Relaxed surfaces of SrIn2O4 (Cmcm)

Miller indices refer to the conventional cell with roughly a = 3.3 Å, b = 10.6 Å, c = 10.7 Å. A slab's termination, or an adsorbate's site, needn't be the most stable one. Unless it was free, the lattice is the bulk crystal's, which may come from another functional.

A (130) slab (20 In, 40 O and 10 Sr atoms), relaxed in r2SCAN:
70
Lattice="7.2836 0 0 0 10.6657 0 0 0 26.6846" pbc="T T F"
O 0.403 2.666 7.597
Sr 5.23 2.666 7.688
O 3.228 1.124 8.086
O 3.228 4.208 8.086
In 1.061 0.852 8.382
In 1.061 4.481 8.382
O 6.122 0.065 8.62
O 6.122 5.268 8.62
In 3.958 6.019 8.798
In 3.958 9.98 8.798
O 1.779 6.414 8.952
O 4.658 7.999 8.994
O 1.779 9.584 8.952
Sr 7.16 7.999 9.059
O 5.504 2.666 10.098
Sr 3.104 2.666 10.177
O 1.026 1.184 10.523
O 1.026 4.148 10.523
In 6.126 0.753 10.698
In 6.126 4.58 10.698
O 3.935 5.385 10.963
O 3.935 10.613 10.963
In 1.746 6.09 11.158
In 1.746 9.908 11.158
O 6.892 6.501 11.365
O 6.892 9.497 11.365
Sr 4.87 7.999 11.633
O 2.436 7.999 11.656
Sr 0.838 2.666 12.586
O 3.286 2.666 12.58
O 6.072 1.152 12.882
O 6.072 4.181 12.882
In 3.915 0.75 13.133
In 3.915 4.582 13.133
O 1.734 0 13.342
O 1.734 5.333 13.342
In 6.836 6.083 13.552
In 6.836 9.915 13.552
O 4.679 6.485 13.802
O 4.679 9.514 13.802
O 0.181 7.999 14.105
Sr 2.629 7.999 14.098
O 1.031 2.666 15.028
Sr 5.881 2.666 15.052
O 3.859 1.169 15.319
O 3.859 4.164 15.319
In 1.721 0.757 15.526
In 1.721 4.576 15.526
O 6.816 0.052 15.722
O 6.816 5.28 15.722
In 4.625 6.086 15.987
In 4.625 9.912 15.987
O 2.441 6.517 16.162
O 2.441 9.481 16.162
Sr 0.363 7.999 16.508
O 5.247 7.999 16.586
Sr 3.591 2.666 17.625
O 1.688 1.082 17.733
O 6.092 2.666 17.691
O 1.688 4.251 17.733
In 6.793 0.686 17.886
In 6.793 4.647 17.886
O 4.629 5.398 18.065
O 4.629 10.6 18.065
In 2.407 6.185 18.302
In 2.407 9.814 18.302
O 0.239 6.457 18.598
O 0.239 9.541 18.598
Sr 5.52 7.999 18.996
O 3.064 7.999 19.087

A (131) slab (20 In, 40 O and 10 Sr atoms), relaxed in r2SCAN with the first 27 atoms held:
70
Lattice="7.2836 0 0 2.22 10.9365 0 0 0 26.9201" pbc="T T F"
O 3.954 4.398 11.437
In 1.773 5.083 11.825
O 6.887 5.414 12.143
Sr 0.857 1.441 12.422
O 3.292 1.439 12.428
O 8.304 10.82 12.418
O 3.954 9.599 12.617
In 6.134 10.384 12.562
In 9.057 8.814 12.671
O 2.395 6.822 12.805
Sr 4.83 6.821 12.811
O 6.887 8.378 12.815
O 6.084 2.847 13.09
In 3.914 3.179 13.408
O 1.734 3.863 13.796
In 6.837 4.548 14.184
O 4.667 4.879 14.502
O 1.072 0.904 14.787
Sr 5.921 0.906 14.781
O 6.084 10.285 14.777
In 3.914 9.849 14.921
In 6.837 8.279 15.031
O 9.017 9.064 14.976
Sr 2.61 6.286 15.17
O 7.459 6.287 15.164
O 4.667 7.843 15.174
O 3.864 2.312 15.449
O 7.737 2.601 7.563
O 3.244 0.957 7.734
Sr 5.293 2.522 7.687
O 6.985 8.187 7.919
In 1.072 0.644 7.977
Sr 1.995 8.219 7.997
In 6.161 9.988 8.018
O 8.48 10.831 8.023
O 4.005 9.535 8.106
O 3.268 3.933 8.387
In 1.094 4.181 8.718
O 6.15 4.812 9.191
In 4.035 5.485 9.511
O 1.815 5.996 9.57
O 5.539 1.982 10.049
O 1.051 0.46 10.138
Sr 3.137 1.981 10.098
Sr 7.012 7.316 10.226
In 8.358 10.921 10.208
O 4.577 7.317 10.326
In 3.993 9.358 10.334
O 6.133 10.126 10.319
O 1.838 8.9 10.438
O 1.078 3.39 10.744
In 6.16 3.705 11.053
In 1.747 2.646 15.695
O 6.803 3.303 16.147
In 4.675 4.063 16.553
O 2.473 4.39 16.834
O 3.885 9.696 17.14
O 6.856 8.569 17.214
In 8.997 9.287 17.222
Sr 3.652 0.23 17.28
In 4.582 7.707 17.317
O 6.121 0.346 17.428
O 5.246 5.802 17.606
O 2.429 7.368 17.559
O 1.671 1.67 17.65
Sr 7.66 5.87 17.697
In 6.871 2.198 18.071
O 4.563 2.761 18.342
In 2.549 3.278 18.652
O 7.888 3.711 19.194
